Relaxed structures from a DFT study of O3 adsorbed on bare GaAs(110)

They can include metastable forms and reference structures, such as a clean host or a free molecule. Learned potentials proposed many of the starting structures, and made any amorphous part.

A slab (As30Ga30O3), relaxed in r2SCAN+rVV10 with the first 24 atoms held:
63
Lattice="11.9803 0 0 0 11.2952 0 0 0 25" pbc="T T F"
As 1.997 1.584 5
As 5.99 1.583 5.001
As 9.984 1.584 5
As 1.997 7.231 5
As 5.99 7.231 5
As 9.984 7.231 5
Ga 0 0.397 5.671
Ga 3.993 0.396 5.671
Ga 7.987 0.396 5.671
Ga 0 6.044 5.671
Ga 3.993 6.044 5.671
Ga 7.987 6.044 5.671
Ga 1.996 2.787 7.159
Ga 5.99 2.787 7.159
Ga 9.984 2.787 7.159
As 0 4.211 7.239
As 3.993 4.21 7.239
As 7.987 4.21 7.239
Ga 1.997 8.434 7.158
Ga 5.99 8.434 7.159
Ga 9.984 8.434 7.158
As 0 9.858 7.238
As 3.994 9.858 7.238
As 7.987 9.858 7.238
As 1.99 7.006 9.148
Ga 0.002 0.017 9.235
Ga 4.006 0.028 9.214
Ga 7.986 0.012 9.239
As 5.993 1.461 9.246
As 9.988 1.451 9.242
Ga 4.015 5.619 9.245
Ga 11.953 5.619 9.241
As 5.996 7.065 9.236
As 9.969 7.061 9.237
As 2.003 1.462 9.255
Ga 7.976 5.61 9.256
Ga 2.036 8.503 11.037
As 0.005 9.86 11.213
As 3.998 9.906 11.16
As 7.984 9.873 11.232
Ga 9.982 2.776 11.348
As 0.028 4.212 11.268
As 3.986 4.222 11.288
As 7.961 4.174 11.264
Ga 5.97 8.474 11.264
Ga 9.982 8.456 11.274
Ga 2.011 2.719 11.419
Ga 5.957 2.701 11.413
Ga 0 0.36 12.848
Ga 7.929 0.391 12.849
Ga 8.007 6.037 12.786
Ga 11.829 6.043 12.831
Ga 4.262 6.064 12.834
As 2.048 7.166 13.129
Ga 3.88 11.279 13.187
As 5.884 1.448 13.522
As 1.984 1.511 13.54
As 9.964 1.546 13.48
As 9.942 7.313 13.498
As 6.113 7.359 13.511
O 1.817 8.836 13.982
O 3.96 9.727 14.334
O 2.797 9.288 14.963

A slab (As30Ga30O3), relaxed in r2SCAN+rVV10 with the first 24 atoms held:
63
Lattice="11.9803 0 0 0 11.2952 0 0 0 25" pbc="T T F"
As 1.997 1.584 5
As 5.99 1.583 5.001
As 9.984 1.584 5
As 1.997 7.231 5
As 5.99 7.231 5
As 9.984 7.231 5
Ga 0 0.397 5.671
Ga 3.993 0.396 5.671
Ga 7.987 0.396 5.671
Ga 0 6.044 5.671
Ga 3.993 6.044 5.671
Ga 7.987 6.044 5.671
Ga 1.996 2.787 7.159
Ga 5.99 2.787 7.159
Ga 9.984 2.787 7.159
As 0 4.211 7.239
As 3.993 4.21 7.239
As 7.987 4.21 7.239
Ga 1.997 8.434 7.158
Ga 5.99 8.434 7.159
Ga 9.984 8.434 7.158
As 0 9.858 7.238
As 3.994 9.858 7.238
As 7.987 9.858 7.238
As 1.996 1.412 9.223
As 5.989 1.432 9.23
As 9.976 1.424 9.228
Ga 3.978 5.668 9.224
Ga 7.984 5.658 9.222
As 5.986 7.087 9.226
As 9.992 7.068 9.224
Ga 3.997 11.289 9.22
Ga 7.978 11.289 9.229
Ga 11.971 11.292 9.229
Ga 0.021 5.628 9.253
As 1.986 7.111 9.268
As 0.042 4.146 11.239
As 4.02 4.216 11.203
As 7.998 4.234 11.209
As 3.984 9.892 11.203
As 7.973 9.856 11.225
As 11.972 9.85 11.219
Ga 2.082 2.721 11.306
Ga 6.015 2.799 11.292
Ga 9.973 2.793 11.281
Ga 5.966 8.441 11.298
Ga 9.975 8.419 11.289
Ga 2.018 8.453 11.4
Ga 7.913 0.414 12.76
Ga 0.015 6.003 12.783
Ga 4.017 6.031 12.79
Ga 7.992 6.064 12.784
Ga 4.178 0.242 12.949
Ga 11.59 0.211 12.9
As 10.008 7.223 13.447
As 6.023 1.673 13.482
As 9.824 1.66 13.482
As 2.009 7.175 13.503
As 5.995 7.246 13.462
As 2.311 1.899 13.666
O 1.012 0.747 13.911
O 2.282 10.04 14.212
O 3.344 10.745 14.474
